Relaxed surfaces of ReCoB (Pnma)

Miller indices refer to the conventional cell with roughly a = 5.6 Å, b = 3.2 Å, c = 6.6 Å. A slab's termination, or an adsorbate's site, needn't be the most stable one. Unless it was free, the lattice is the bulk crystal's, which may come from another functional.

A (112) slab (20 B, 20 Co and 20 Re atoms), relaxed in r2SCAN:
60
Lattice="6.4696 0 0 -3.2176 8.561 0 0 0 24.2037" pbc="T T F"
Co 0.298 5.575 7.299
B 1.699 1.763 7.538
B -0.885 3.89 7.462
Re 3.51 3.24 7.836
Co -2.024 8.387 7.823
Co 3.467 0.76 7.909
B 2.278 5.184 7.894
Re 2.068 7.392 7.948
B -0.27 7.357 7.964
Re 5.855 1.624 8.111
Re -2.023 5.768 8.186
Co 1.05 3.555 8.285
B 4.152 2.051 9.535
Co -1.043 3.78 9.5
B -3.095 8.511 9.505
Re 0.655 5.721 9.719
Re 1.826 1.482 9.757
Co -1.271 7.49 9.894
Co 2.97 6.591 10.072
Re 1.06 8.322 10.104
Re 2.972 4.038 10.17
B 0.732 3.412 10.437
B -1.667 5.54 10.462
Co -0.534 1.767 10.604
Co 3.677 1.926 11.488
B 2.552 0.256 11.612
B 1.775 6.686 11.688
Re -2.881 8.254 11.803
Co 1.313 4.712 12.012
Re -1.116 3.838 12.073
Re -0.476 6.563 12.131
Co 3.565 5.689 12.191
Re 1.289 2.147 12.401
B 3.103 3.715 12.515
B 5.543 1.584 12.592
Co 1.201 8.475 12.716
Co 2.16 0.073 13.6
B 0.075 4.861 13.742
B -2.323 6.989 13.767
Re 1.906 6.362 14.034
Re 3.818 2.079 14.1
Co 1.908 3.81 14.131
Co -0.321 2.911 14.309
Re 6.269 0.358 14.446
Re 4.223 4.68 14.485
B 1.504 1.89 14.699
Co -0.548 6.62 14.704
B 0.726 8.35 14.669
Co 3.828 6.846 15.919
Re 0.432 4.633 16.017
Re 2.241 0.216 16.093
B 5.148 3.044 16.24
Co 4.629 1.08 16.294
Re 2.81 3.009 16.256
B 2.6 5.217 16.31
Co 0.432 2.013 16.381
Re 1.368 7.16 16.368
B 6.397 0.077 16.666
B -0.707 6.511 16.742
Co 4.58 4.826 16.905

A (210) slab (20 B, 20 Co and 20 Re atoms), relaxed in r2SCAN:
60
Lattice="6.4644 0 0 0 8.5682 0 0 0 24.2233" pbc="T T F"
B 2.421 2.153 7.378
B 0.811 6.437 7.378
Re 1.144 4.228 7.7
Re 2.088 8.513 7.7
Co 0.363 1.81 7.761
Co 2.87 6.094 7.761
Co 3.586 3.762 7.943
Co 6.11 8.046 7.943
B 5.571 3.354 8.204
B 4.125 7.638 8.204
Re 4.348 1.33 8.311
Re 5.349 5.614 8.311
B 0.776 0.409 9.374
B 2.456 4.693 9.374
Re 2.092 2.38 9.618
Re 1.14 6.664 9.618
Co 0.319 4.216 9.94
Co 2.913 8.5 9.94
Co 6.11 1.943 10.061
Co 3.586 6.227 10.061
Re 4.337 3.799 10.382
Re 5.359 8.083 10.382
B 4.049 1.496 10.569
B 5.648 5.78 10.569
B 0.804 2.84 11.505
B 2.428 7.124 11.505
Re 1.111 0.519 11.714
Re 2.121 4.803 11.714
Co 2.873 2.377 12.016
Co 0.359 6.661 12.016
Co 3.591 0.079 12.207
Co 6.106 4.363 12.207
Re 5.354 1.937 12.51
Re 4.343 6.221 12.51
B 4.037 3.9 12.718
B 5.66 8.184 12.718
B 2.416 0.959 13.655
B 0.816 5.243 13.655
Re 1.105 2.941 13.842
Re 2.127 7.225 13.842
Co 0.354 0.513 14.163
Co 2.878 4.797 14.163
Co 3.551 2.524 14.284
Co 6.145 6.808 14.284
Re 4.372 0.076 14.606
Re 5.324 4.36 14.606
B 5.688 2.046 14.85
B 4.009 6.33 14.85
Re 2.117 1.125 15.913
Re 1.115 5.409 15.913
B 2.339 3.386 16.019
B 0.893 7.67 16.019
Co 0.354 2.977 16.28
Co 2.878 7.262 16.28
Co 6.102 0.646 16.463
Re 4.376 2.511 16.523
Co 3.595 4.93 16.463
Re 5.32 6.795 16.523
B 4.043 0.302 16.845
B 5.653 4.586 16.845

A (013) slab (24 B, 24 Co and 24 Re atoms), relaxed in r2SCAN:
72
Lattice="5.5978 0 0 0 11.6818 0 0 0 24.3403" pbc="T T F"
B 1.551 1.538 7.516
B 1.248 7.379 7.516
Co 2.025 3.621 7.573
Re 0.221 5.333 7.561
Co 0.774 9.462 7.573
Re 2.578 11.174 7.561
Co 3.592 1.821 7.86
B 4.04 3.924 7.883
Co 4.805 7.662 7.86
B 4.357 9.765 7.883
Re 5.469 0.085 8.156
Re 2.928 5.926 8.156
Re 0.129 2.72 8.838
Re 2.67 8.561 8.838
B 1.299 4.74 9.29
B 1.5 10.58 9.29
Co 2.006 0.946 9.421
Co 0.793 6.786 9.421
B 4.115 1.171 9.704
Co 4.762 5.027 9.702
B 4.282 7.012 9.704
Co 3.634 10.868 9.702
Re 2.996 3.24 9.889
Re 5.4 9.081 9.889
Re 2.623 5.765 10.859
Re 0.176 11.606 10.859
B 1.262 2.016 11.043
B 1.537 7.856 11.043
Co 0.814 3.988 11.082
Co 1.985 9.829 11.082
Co 4.8 2.243 11.372
Co 3.597 8.084 11.372
B 4.334 4.262 11.544
B 4.063 10.103 11.544
Re 2.961 0.504 11.757
Re 5.436 6.345 11.757
Re 2.637 3.073 12.584
Re 0.162 8.914 12.584
B 1.535 5.156 12.796
B 1.264 10.997 12.796
Co 0.798 1.334 12.968
Co 2.001 7.175 12.968
B 4.336 1.562 13.297
Co 3.613 5.43 13.258
B 4.06 7.403 13.297
Co 4.784 11.271 13.258
Re 5.422 3.653 13.482
Re 2.975 9.494 13.482
Re 2.601 0.337 14.451
Re 0.197 6.178 14.451
B 1.483 2.406 14.636
Co 1.963 4.391 14.638
B 1.316 8.247 14.636
Co 0.835 10.232 14.638
Co 3.592 2.632 14.919
Co 4.805 8.473 14.919
B 4.098 4.679 15.051
B 4.299 10.519 15.051
Re 5.468 0.857 15.502
Re 2.928 6.698 15.502
Re 0.129 3.492 16.185
Re 2.67 9.333 16.185
Co 2.006 1.756 16.48
B 1.241 5.494 16.457
Co 0.793 7.597 16.48
B 1.558 11.335 16.457
B 4.047 2.039 16.824
Re 3.019 4.085 16.78
Co 4.824 5.797 16.768
B 4.35 7.88 16.824
Re 5.377 9.926 16.78
Co 3.573 11.638 16.768

A (011) slab (16 B, 16 Co and 16 Re atoms), relaxed in r2SCAN:
48
Lattice="5.5978 0 0 0 7.2324 0 0 0 25.3902" pbc="T T F"
B 1.568 0.448 7.458
Co 3.571 0.813 7.52
B 1.231 4.064 7.458
Co 4.826 4.43 7.52
Re 0.248 2.163 8.165
Re 2.551 5.779 8.165
Re 2.908 3.079 8.488
Re 5.489 6.695 8.488
Co 2.063 0.74 9.356
B 4.105 1.117 9.401
Co 0.736 4.356 9.356
B 4.291 4.733 9.401
B 1.305 2.507 10.137
B 1.493 6.124 10.137
Co 4.735 2.887 10.33
Co 3.661 6.503 10.33
Re 0.151 0.579 11.017
Re 2.648 4.196 11.017
Re 2.992 1.491 11.555
Re 5.405 5.107 11.555
Co 0.799 2.813 12.086
Co 2 6.429 12.086
B 4.339 3.248 12.339
B 4.058 6.864 12.339
B 1.259 1.075 13.051
B 1.54 4.692 13.051
Co 4.799 1.51 13.305
Co 3.598 5.127 13.305
Re 2.606 2.833 13.836
Re 0.193 6.449 13.836
Re 2.95 0.128 14.373
Re 5.447 3.744 14.373
Co 0.862 1.437 15.06
Co 1.937 5.053 15.06
B 4.292 1.816 15.253
B 4.104 5.432 15.253
B 1.493 3.206 15.989
Co 3.535 3.584 16.034
B 1.306 6.822 15.989
Co 4.862 7.2 16.034
Re 2.69 1.244 16.902
Re 0.109 4.861 16.902
Re 5.35 2.16 17.225
Re 3.047 5.777 17.225
B 4.367 0.259 17.932
Co 2.027 3.51 17.87
B 4.03 3.875 17.932
Co 0.772 7.126 17.87
